Relaxed structures from a DFT study of MeNCH2 adsorbed on bare Cu(111)

They can include metastable forms and reference structures, such as a clean host or a free molecule. Learned potentials proposed many of the starting structures, and made any amorphous part.

A slab (C2Cu64H5N), relaxed in r2SCAN+rVV10 with the first 32 atoms held:
72
Lattice="10.07 0 0 -5.035 8.7209 0 0 0 27" pbc="T T F"
Cu 0 1.454 5
Cu 2.518 1.454 5
Cu 5.035 1.454 5
Cu 7.553 1.454 5
Cu -1.259 3.634 5
Cu 1.259 3.634 5
Cu 3.776 3.634 5
Cu 6.294 3.634 5
Cu -2.518 5.814 5
Cu 0 5.814 5
Cu 2.518 5.814 5
Cu 5.035 5.814 5
Cu -3.776 7.994 5
Cu -1.259 7.994 5
Cu 1.259 7.994 5
Cu 3.776 7.994 5
Cu 1.259 0.727 7.056
Cu 3.776 0.727 7.056
Cu 6.294 0.727 7.056
Cu 8.811 0.727 7.056
Cu 0 2.907 7.056
Cu 2.518 2.907 7.056
Cu 5.035 2.907 7.056
Cu 7.553 2.907 7.056
Cu -1.259 5.087 7.056
Cu 1.259 5.087 7.056
Cu 3.776 5.087 7.056
Cu 6.294 5.087 7.056
Cu -2.518 7.267 7.056
Cu 0 7.267 7.056
Cu 2.518 7.267 7.056
Cu 5.035 7.267 7.056
Cu 2.481 0.019 9.094
Cu 4.994 0.02 9.086
Cu 7.516 0.021 9.09
Cu 10.038 0.021 9.088
Cu 1.224 2.197 9.087
Cu 3.738 2.199 9.087
Cu 6.256 2.201 9.096
Cu 8.775 2.202 9.098
Cu -0.038 4.383 9.091
Cu 2.48 4.402 9.129
Cu 5.001 4.382 9.09
Cu 7.516 4.383 9.097
Cu 1.241 6.55 9.132
Cu -1.295 6.564 9.092
Cu 3.72 6.551 9.131
Cu 6.257 6.563 9.092
Cu -0.045 1.479 11.133
Cu 2.472 1.478 11.126
Cu 4.987 1.479 11.131
Cu 7.505 1.486 11.128
Cu 1.193 3.637 11.094
Cu 3.75 3.637 11.097
Cu -1.31 3.659 11.132
Cu 6.252 3.658 11.13
Cu -2.564 5.842 11.133
Cu -0.069 5.836 11.114
Cu 5.011 5.837 11.115
Cu -3.82 8.021 11.129
Cu -1.307 8.022 11.126
Cu 1.2 8.047 11.098
Cu 3.743 8.046 11.097
Cu 2.472 5.84 11.314
N 2.447 5.812 13.357
H 2.394 3.784 13.553
H 3.35 7.649 13.748
H 1.591 7.671 13.744
C 2.408 4.751 14.053
C 2.463 7.089 14.057
H 2.385 4.785 15.144
H 2.459 6.959 15.143

A slab (C2Cu64H5N), relaxed in r2SCAN+rVV10 with the first 32 atoms held:
72
Lattice="10.07 0 0 -5.035 8.7209 0 0 0 27" pbc="T T F"
Cu 0 1.454 5
Cu 2.518 1.454 5
Cu 5.035 1.454 5
Cu 7.553 1.454 5
Cu -1.259 3.634 5
Cu 1.259 3.634 5
Cu 3.776 3.634 5
Cu 6.294 3.634 5
Cu -2.518 5.814 5
Cu 0 5.814 5
Cu 2.518 5.814 5
Cu 5.035 5.814 5
Cu -3.776 7.994 5
Cu -1.259 7.994 5
Cu 1.259 7.994 5
Cu 3.776 7.994 5
Cu 1.259 0.727 7.056
Cu 3.776 0.727 7.056
Cu 6.294 0.727 7.056
Cu 8.811 0.727 7.056
Cu 0 2.907 7.056
Cu 2.518 2.907 7.056
Cu 5.035 2.907 7.056
Cu 7.553 2.907 7.056
Cu -1.259 5.087 7.056
Cu 1.259 5.087 7.056
Cu 3.776 5.087 7.056
Cu 6.294 5.087 7.056
Cu -2.518 7.267 7.056
Cu 0 7.267 7.056
Cu 2.518 7.267 7.056
Cu 5.035 7.267 7.056
Cu 2.479 0.021 9.094
Cu 4.995 0.02 9.085
Cu 7.518 0.021 9.092
Cu 10.035 0.02 9.094
Cu 1.224 2.2 9.093
Cu 3.738 2.198 9.087
Cu 6.257 2.2 9.095
Cu 8.775 2.201 9.099
Cu -0.036 4.379 9.092
Cu 2.478 4.403 9.131
Cu 5 4.381 9.088
Cu 7.517 4.382 9.095
Cu -1.297 6.565 9.086
Cu 1.24 6.551 9.13
Cu 3.719 6.552 9.132
Cu 6.259 6.564 9.087
Cu -0.045 1.479 11.134
Cu 2.472 1.477 11.128
Cu 4.987 1.478 11.131
Cu 7.506 1.484 11.132
Cu 1.198 3.643 11.113
Cu 3.747 3.635 11.097
Cu -1.31 3.658 11.132
Cu 6.254 3.656 11.125
Cu -2.564 5.842 11.131
Cu -0.076 5.834 11.098
Cu 5.017 5.838 11.099
Cu -3.82 8.02 11.129
Cu -1.306 8.021 11.123
Cu 1.203 8.049 11.097
Cu 3.737 8.04 11.115
Cu 2.472 5.839 11.316
N 2.439 5.842 13.36
H 0.708 6.902 13.554
H 3.549 4.122 13.745
H 4.471 5.619 13.761
C 3.522 5.168 14.062
C 1.53 6.392 14.054
H 3.404 5.229 15.148
H 1.553 6.366 15.146

A slab (C2Cu64H5N), relaxed in r2SCAN+rVV10 with the first 32 atoms held:
72
Lattice="10.07 0 0 -5.035 8.7209 0 0 0 27" pbc="T T F"
Cu 0 1.454 5
Cu 2.518 1.454 5
Cu 5.035 1.454 5
Cu 7.553 1.454 5
Cu -1.259 3.634 5
Cu 1.259 3.634 5
Cu 3.776 3.634 5
Cu 6.294 3.634 5
Cu -2.518 5.814 5
Cu 0 5.814 5
Cu 2.518 5.814 5
Cu 5.035 5.814 5
Cu -3.776 7.994 5
Cu -1.259 7.994 5
Cu 1.259 7.994 5
Cu 3.776 7.994 5
Cu 1.259 0.727 7.056
Cu 3.776 0.727 7.056
Cu 6.294 0.727 7.056
Cu 8.811 0.727 7.056
Cu 0 2.907 7.056
Cu 2.518 2.907 7.056
Cu 5.035 2.907 7.056
Cu 7.553 2.907 7.056
Cu -1.259 5.087 7.056
Cu 1.259 5.087 7.056
Cu 3.776 5.087 7.056
Cu 6.294 5.087 7.056
Cu -2.518 7.267 7.056
Cu 0 7.267 7.056
Cu 2.518 7.267 7.056
Cu 5.035 7.267 7.056
Cu 2.479 0.02 9.088
Cu 5 0.022 9.092
Cu 7.518 0.021 9.092
Cu 10.033 0.023 9.094
Cu 1.221 2.199 9.088
Cu 3.74 2.2 9.096
Cu 6.258 2.201 9.099
Cu 8.777 2.2 9.094
Cu -0.038 4.404 9.132
Cu 2.482 4.38 9.088
Cu 5 4.383 9.095
Cu 7.517 4.379 9.091
Cu -1.276 6.552 9.13
Cu 1.202 6.553 9.13
Cu 3.742 6.565 9.086
Cu 6.255 6.566 9.084
Cu -0.044 1.478 11.129
Cu 2.471 1.479 11.132
Cu 4.989 1.485 11.132
Cu 7.508 1.48 11.134
Cu -1.318 3.645 11.114
Cu 1.229 3.638 11.102
Cu 3.736 3.656 11.126
Cu 6.243 3.658 11.132
Cu -2.596 5.835 11.091
Cu 2.502 5.838 11.095
Cu 4.989 5.842 11.13
Cu -3.824 8.021 11.123
Cu -1.313 8.046 11.105
Cu 1.222 8.043 11.111
Cu 3.733 8.022 11.127
Cu -0.044 5.84 11.316
N -0.07 5.857 13.361
H -2.025 6.402 13.557
H 1.947 6.205 13.743
H 1.47 4.513 13.763
C 1.16 5.517 14.063
C -1.093 6.142 14.056
H 1.037 5.565 15.149
H -1.061 6.134 15.148

A slab (C2Cu64H5N), relaxed in r2SCAN+rVV10 with the first 32 atoms held:
72
Lattice="10.07 0 0 -5.035 8.7209 0 0 0 27" pbc="T T F"
Cu 0 1.454 5
Cu 2.518 1.454 5
Cu 5.035 1.454 5
Cu 7.553 1.454 5
Cu -1.259 3.634 5
Cu 1.259 3.634 5
Cu 3.776 3.634 5
Cu 6.294 3.634 5
Cu -2.518 5.814 5
Cu 0 5.814 5
Cu 2.518 5.814 5
Cu 5.035 5.814 5
Cu -3.776 7.994 5
Cu -1.259 7.994 5
Cu 1.259 7.994 5
Cu 3.776 7.994 5
Cu 1.259 0.727 7.056
Cu 3.776 0.727 7.056
Cu 6.294 0.727 7.056
Cu 8.811 0.727 7.056
Cu 0 2.907 7.056
Cu 2.518 2.907 7.056
Cu 5.035 2.907 7.056
Cu 7.553 2.907 7.056
Cu -1.259 5.087 7.056
Cu 1.259 5.087 7.056
Cu 3.776 5.087 7.056
Cu 6.294 5.087 7.056
Cu -2.518 7.267 7.056
Cu 0 7.267 7.056
Cu 2.518 7.267 7.056
Cu 5.035 7.267 7.056
Cu 2.482 0.019 9.093
Cu 4.995 0.02 9.088
Cu 7.515 0.022 9.088
Cu 10.04 0.022 9.087
Cu 1.225 2.199 9.088
Cu 3.739 2.199 9.088
Cu 6.256 2.201 9.096
Cu 8.775 2.202 9.099
Cu -0.038 4.383 9.092
Cu 2.48 4.403 9.13
Cu 5.001 4.383 9.091
Cu 7.516 4.382 9.097
Cu -1.295 6.564 9.091
Cu 1.241 6.55 9.132
Cu 3.721 6.551 9.13
Cu 6.257 6.563 9.093
Cu -0.045 1.48 11.133
Cu 2.473 1.477 11.123
Cu 4.988 1.479 11.132
Cu 7.505 1.486 11.131
Cu 1.193 3.639 11.096
Cu 3.749 3.638 11.1
Cu -1.31 3.659 11.133
Cu 6.252 3.658 11.131
Cu -2.564 5.842 11.133
Cu -0.069 5.836 11.114
Cu 5.011 5.837 11.114
Cu -3.819 8.021 11.126
Cu -1.306 8.022 11.125
Cu 1.202 8.047 11.102
Cu 3.744 8.05 11.09
Cu 2.473 5.839 11.315
N 2.484 5.864 13.359
H 2.788 7.87 13.558
H 1.348 4.16 13.74
H 3.089 3.91 13.752
C 2.298 4.6 14.057
C 2.648 6.913 14.057
H 2.309 4.729 15.144
H 2.649 6.876 15.148

A slab (C2Cu64H5N), relaxed in rev-vdW-DF2 with the first 32 atoms held:
72
Lattice="10.204 0 0 -5.102 8.8369 0 0 0 27.3591" pbc="T T F"
Cu 0 1.473 5.066
Cu 2.551 1.473 5.066
Cu 5.102 1.473 5.066
Cu 7.653 1.473 5.066
Cu -1.276 3.682 5.066
Cu 1.276 3.682 5.066
Cu 3.826 3.682 5.066
Cu 6.378 3.682 5.066
Cu -2.551 5.891 5.066
Cu 0 5.891 5.066
Cu 2.551 5.891 5.066
Cu 5.102 5.891 5.066
Cu -3.826 8.1 5.066
Cu -1.276 8.1 5.066
Cu 1.276 8.1 5.066
Cu 3.826 8.1 5.066
Cu 1.276 0.737 7.15
Cu 3.826 0.737 7.15
Cu 6.378 0.737 7.15
Cu 8.928 0.737 7.15
Cu 0 2.946 7.15
Cu 2.551 2.946 7.15
Cu 5.102 2.946 7.15
Cu 7.653 2.946 7.15
Cu -1.276 5.155 7.15
Cu 1.276 5.155 7.15
Cu 3.826 5.155 7.15
Cu 6.378 5.155 7.15
Cu -2.551 7.364 7.15
Cu 0 7.364 7.15
Cu 2.552 7.364 7.15
Cu 5.102 7.364 7.15
Cu 2.517 0.018 9.213
Cu 5.063 0.019 9.204
Cu 7.619 0.02 9.207
Cu 10.175 0.019 9.206
Cu 1.244 2.224 9.205
Cu 3.791 2.226 9.204
Cu 6.342 2.229 9.214
Cu 8.895 2.229 9.217
Cu -0.036 4.44 9.209
Cu 5.071 4.439 9.208
Cu 7.619 4.439 9.215
Cu 2.516 4.461 9.249
Cu -1.309 6.649 9.21
Cu 6.343 6.648 9.211
Cu 1.261 6.634 9.252
Cu 3.772 6.635 9.252
Cu 1.215 3.682 11.239
Cu 3.805 3.682 11.241
Cu 3.797 8.149 11.242
Cu 1.221 8.152 11.241
Cu -0.04 1.496 11.28
Cu 2.51 1.495 11.274
Cu 5.059 1.496 11.279
Cu 7.61 1.502 11.276
Cu -1.323 3.704 11.28
Cu 6.34 3.704 11.279
Cu -2.593 5.916 11.281
Cu -0.064 5.91 11.261
Cu 5.082 5.911 11.262
Cu -3.865 8.124 11.278
Cu -1.319 8.125 11.275
Cu 2.509 5.915 11.481
N 2.493 5.888 13.548
H 2.506 3.845 13.733
H 1.587 7.735 13.939
H 3.358 7.75 13.956
C 2.494 4.816 14.241
C 2.475 7.165 14.256
H 2.482 4.844 15.341
H 2.465 7.028 15.35

A slab (C2Cu64H5N), relaxed in vdW-DF2 with the first 32 atoms held:
72
Lattice="10.6168 0 0 -5.3084 9.1944 0 0 0 28.4661" pbc="T T F"
Cu 0 1.533 5.271
Cu 2.655 1.533 5.271
Cu 5.308 1.533 5.271
Cu 7.963 1.533 5.271
Cu -1.327 3.831 5.271
Cu 1.327 3.831 5.271
Cu 3.981 3.831 5.271
Cu 6.636 3.831 5.271
Cu -2.655 6.13 5.271
Cu 0 6.13 5.271
Cu 2.655 6.13 5.271
Cu 5.308 6.13 5.271
Cu -3.981 8.428 5.271
Cu -1.327 8.428 5.271
Cu 1.327 8.428 5.271
Cu 3.981 8.428 5.271
Cu 1.327 0.766 7.439
Cu 3.981 0.766 7.439
Cu 6.636 0.766 7.439
Cu 9.289 0.766 7.439
Cu 0 3.065 7.439
Cu 2.655 3.065 7.439
Cu 5.308 3.065 7.439
Cu 7.963 3.065 7.439
Cu -1.327 5.363 7.439
Cu 1.327 5.363 7.439
Cu 3.981 5.363 7.439
Cu 6.636 5.363 7.439
Cu -2.655 7.662 7.439
Cu 0 7.662 7.439
Cu 2.655 7.662 7.439
Cu 5.308 7.662 7.439
Cu 2.63 0.012 9.585
Cu 5.279 0.013 9.572
Cu 7.939 0.014 9.575
Cu 10.599 0.013 9.573
Cu 1.306 2.308 9.573
Cu 3.955 2.309 9.572
Cu 6.61 2.313 9.585
Cu 9.266 2.314 9.587
Cu -0.025 4.613 9.578
Cu 2.629 4.64 9.631
Cu 5.287 4.613 9.576
Cu 7.938 4.612 9.586
Cu -1.351 6.913 9.579
Cu 1.326 6.895 9.632
Cu 3.932 6.895 9.634
Cu 6.611 6.912 9.579
Cu -0.023 1.546 11.742
Cu 2.631 1.544 11.739
Cu 5.282 1.546 11.745
Cu 7.937 1.554 11.739
Cu -1.358 3.844 11.745
Cu 1.281 3.817 11.697
Cu 3.98 3.816 11.697
Cu 6.616 3.843 11.744
Cu -2.679 6.146 11.746
Cu -0.052 6.139 11.72
Cu 5.312 6.139 11.719
Cu -4.002 8.443 11.742
Cu -1.354 8.444 11.74
Cu 1.286 8.476 11.699
Cu 3.973 8.473 11.698
Cu 2.63 6.147 11.98
N 2.635 6.126 14.174
H 2.614 4.09 14.364
H 1.77 7.992 14.6
H 3.531 7.983 14.575
C 2.628 5.053 14.865
C 2.652 7.418 14.892
H 2.636 5.067 15.957
H 2.666 7.28 15.977

The free adsorbate (C2H5N), relaxed in rev-vdW-DF2:
8
C2H5N
C -0.569 0.825 0.197
N 0.691 0.128 0.353
C 0.811 -1.008 -0.195
H -0.994 1.02 1.194
H -0.381 1.807 -0.262
H -1.313 0.273 -0.411
H 0.002 -1.488 -0.783
H 1.754 -1.557 -0.093

The free adsorbate (C2H5N), relaxed in vdW-DF2:
8
C2H5N
C -0.58 0.833 0.199
N 0.695 0.122 0.354
C 0.815 -1.015 -0.197
H -0.996 1.025 1.19
H -0.385 1.803 -0.262
H -1.317 0.285 -0.404
H 0.018 -1.493 -0.783
H 1.75 -1.561 -0.097
